Relaxed structures: Al

In pure Al, one Al atom in 36 was replaced by Cu, As or Au. All runs used one cell of 36 atoms, in which the atoms and the lattice relaxed.

Cu substituting for Al in Al (P63/mmc), 1 in 36, relaxed in r2SCAN (VASP):
{"group": "P-6m2", "cell": {"a": 8.399, "c": 9.315}, "sites": [["Al", "1b", 0, 0, 0.5], ["Al", "1c", "1/3", "2/3", 0], ["Al", "1d", "1/3", "2/3", 0.5], ["Al", "1e", "2/3", "1/3", 0], ["Al", "1f", "2/3", "1/3", 0.5], ["Al", "6l", 0.33, 0.0002, 0], ["Al", "6m", 0.0007, 0.3334, 0.5], ["Al", "6n", 0.1099, 0.2197, 0.2466], ["Al", "6n", 0.1109, 0.5554, 0.2491], ["Al", "6n", 0.445, 0.2225, 0.25], ["Cu", "1a", 0, 0, 0]]}

Cu substituting for Al in Al (P63/mmc), 1 in 36, relaxed in PBEsol (VASP):
{"group": "P-6m2", "cell": {"a": 8.455, "c": 9.398}, "sites": [["Al", "1b", 0, 0, 0.5], ["Al", "1c", "1/3", "2/3", 0], ["Al", "1d", "1/3", "2/3", 0.5], ["Al", "1e", "2/3", "1/3", 0], ["Al", "1f", "2/3", "1/3", 0.5], ["Al", "6l", 0.3293, 0.0002, 0], ["Al", "6m", 0.0008, 0.3333, 0.5], ["Al", "6n", 0.1097, 0.2193, 0.2459], ["Al", "6n", 0.1106, 0.5553, 0.2488], ["Al", "6n", 0.445, 0.2225, 0.25], ["Cu", "1a", 0, 0, 0]]}

As substituting for Al in Al (P63/mmc), 1 in 36, relaxed in r2SCAN (VASP):
{"group": "P-6m2", "cell": {"a": 8.483, "c": 9.264}, "sites": [["Al", "1b", 0, 0, 0.5], ["Al", "1c", "1/3", "2/3", 0], ["Al", "1d", "1/3", "2/3", 0.5], ["Al", "1e", "2/3", "1/3", 0], ["Al", "1f", "2/3", "1/3", 0.5], ["Al", "6l", 0.0003, 0.3355, 0], ["Al", "6m", 0.3344, 0.0008, 0.5], ["Al", "6n", 0.1111, 0.5556, 0.2511], ["Al", "6n", 0.1117, 0.2234, 0.2521], ["Al", "6n", 0.4442, 0.2221, 0.2495], ["As", "1a", 0, 0, 0]]}

As substituting for Al in Al (P63/mmc), 1 in 36, relaxed in PBEsol (VASP):
{"group": "P-6m2", "cell": {"a": 8.537, "c": 9.35}, "sites": [["Al", "1b", 0, 0, 0.5], ["Al", "1c", "1/3", "2/3", 0], ["Al", "1d", "1/3", "2/3", 0.5], ["Al", "1e", "2/3", "1/3", 0], ["Al", "1f", "2/3", "1/3", 0.5], ["Al", "6l", 0.0004, 0.3352, 0], ["Al", "6m", 0.3344, 0.0009, 0.5], ["Al", "6n", 0.1111, 0.5555, 0.2512], ["Al", "6n", 0.1115, 0.223, 0.252], ["Al", "6n", 0.4442, 0.2221, 0.2494], ["As", "1a", 0, 0, 0]]}

Au substituting for Al in Al (P63/mmc), 1 in 36, relaxed in r2SCAN (VASP):
{"group": "P-6m2", "cell": {"a": 8.424, "c": 9.364}, "sites": [["Al", "1b", 0, 0, 0.5], ["Al", "1c", "1/3", "2/3", 0], ["Al", "1d", "1/3", "2/3", 0.5], ["Al", "1e", "2/3", "1/3", 0], ["Al", "1f", "2/3", "1/3", 0.5], ["Al", "6l", 0.3342, 0.0003, 0], ["Al", "6m", 0.0001, 0.3342, 0.5], ["Al", "6n", 0.1112, 0.2225, 0.2514], ["Al", "6n", 0.1114, 0.5557, 0.2493], ["Al", "6n", 0.4455, 0.2228, 0.25], ["Au", "1a", 0, 0, 0]]}

Au substituting for Al in Al (P63/mmc), 1 in 36, relaxed in PBEsol (VASP):
{"group": "P-6m2", "cell": {"a": 8.48, "c": 9.445}, "sites": [["Al", "1b", 0, 0, 0.5], ["Al", "1c", "1/3", "2/3", 0], ["Al", "1d", "1/3", "2/3", 0.5], ["Al", "1e", "2/3", "1/3", 0], ["Al", "1f", "2/3", "1/3", 0.5], ["Al", "6l", 0.3333, 0.0002, 0], ["Al", "6m", 0.0002, 0.3342, 0.5], ["Al", "6n", 0.111, 0.2221, 0.2508], ["Al", "6n", 0.111, 0.5555, 0.2489], ["Al", "6n", 0.4455, 0.2227, 0.2498], ["Au", "1a", 0, 0, 0]]}
